Relaxed structures: P63/mmc Ru(0001) on R-3m B6O(0001)

4 cells of Ru(0001) on 1 of B6O(0001), with [1-210] along [11-20]; the film is strained by −0.5% and −0.5% in the plane and +0.4% along its normal. The learned potential PET-MAD placed the film on the substrate, for up to three pairs of terminations. DFT then relaxed up to 6 Å on each side of the interface, with the rest of the substrate held and the rest of the film rigid, and the same atoms of each slab alone.

The interface (B48O8Ru24), relaxed in r2SCAN+rVV10:
80
Lattice="5.3727 0 0 -2.6864 4.6529 0 0 0 40.32" pbc="T T F"
B 1.869 1.081 6.71
B 3.5 1.081 6.709
B 2.687 2.494 6.711
O 0.001 3.103 7.456
B -1.255 2.378 7.663
B 1.258 2.377 7.668
B 0 4.554 7.664
B 1.257 0.728 8.325
B 4.118 0.726 8.322
B 2.686 3.203 8.325
O 0 0.001 8.615
B 2.688 0.533 9.358
B 1.805 2.062 9.358
B 3.569 2.062 9.356
B -0.89 2.588 10.665
B 0.89 2.588 10.665
B 0 4.13 10.665
O 0 0 11.496
B 0 1.472 11.723
B -1.412 3.917 11.723
B 1.412 3.917 11.723
B 2.686 0.079 12.369
B 1.412 2.287 12.369
B 3.961 2.287 12.369
O 2.686 1.551 12.596
B 0 2.074 13.427
B -0.89 3.616 13.427
B 0.89 3.616 13.427
B 0 1.028 14.751
B -1.796 4.139 14.751
B 1.796 4.139 14.751
O 2.686 1.551 15.582
B 1.412 0.815 15.809
B 3.961 0.815 15.809
B 2.686 3.023 15.809
B 0 1.63 16.455
B -1.275 3.838 16.455
B 1.275 3.838 16.455
O 0 3.102 16.682
B 0.889 0.513 17.516
B 4.484 0.513 17.516
B 2.686 3.626 17.516
B 1.816 1.048 18.825
B 3.558 1.048 18.825
B 2.687 2.556 18.825
O 0.001 3.101 19.451
B -1.261 2.373 19.837
B 1.262 2.373 19.839
B 0 4.558 19.837
O -2.686 4.652 20.485
B 1.27 0.732 20.586
B 4.103 0.733 20.588
B 2.687 3.187 20.587
B 2.685 0.035 21.573
B 1.373 2.308 21.575
B 3.999 2.309 21.573
Ru -0.001 3.102 22.923
Ru 1.331 0.766 23.086
Ru 4.037 0.77 23.083
Ru 2.688 3.116 23.085
Ru 2.675 0.001 25.194
Ru 5.362 0.005 25.174
Ru 1.336 2.33 25.193
Ru 4.023 2.335 25.194
Ru 1.333 0.77 27.338
Ru 4.032 0.773 27.335
Ru -0.002 3.102 27.278
Ru 2.686 3.112 27.338
Ru 2.676 0.005 29.446
Ru 5.363 0.005 29.446
Ru 1.333 2.332 29.446
Ru 4.019 2.332 29.446
Ru 1.332 0.782 31.601
Ru 4.019 0.782 31.601
Ru -0.011 3.108 31.601
Ru 2.675 3.108 31.601
Ru 2.677 0.006 33.659
Ru 5.363 0.006 33.659
Ru 1.334 2.333 33.659
Ru 4.02 2.333 33.659

The strained slab of P63/mmc Ru(0001) alone (Ru24), relaxed in r2SCAN+rVV10:
24
Lattice="5.3727 0 0 -2.6864 4.6529 0 0 0 24" pbc="T T F"
Ru 1.346 0.773 6.753
Ru 4.033 0.773 6.753
Ru 0.003 3.1 6.753
Ru 2.689 3.1 6.753
Ru 2.686 0 8.794
Ru 5.372 0 8.794
Ru -1.344 2.326 8.794
Ru 1.343 2.326 8.794
Ru 1.349 0.772 10.927
Ru 4.035 0.772 10.927
Ru 0.006 3.098 10.927
Ru 2.692 3.098 10.927
Ru -1.342 2.325 13.06
Ru 1.345 2.325 13.06
Ru -2.685 4.652 13.06
Ru 0.002 4.652 13.06
Ru 1.344 0.776 15.216
Ru 4.03 0.776 15.216
Ru 0.001 3.102 15.216
Ru 2.687 3.102 15.216
Ru 0.003 0 17.273
Ru 2.689 0 17.273
Ru -1.341 2.326 17.273
Ru 1.346 2.326 17.273
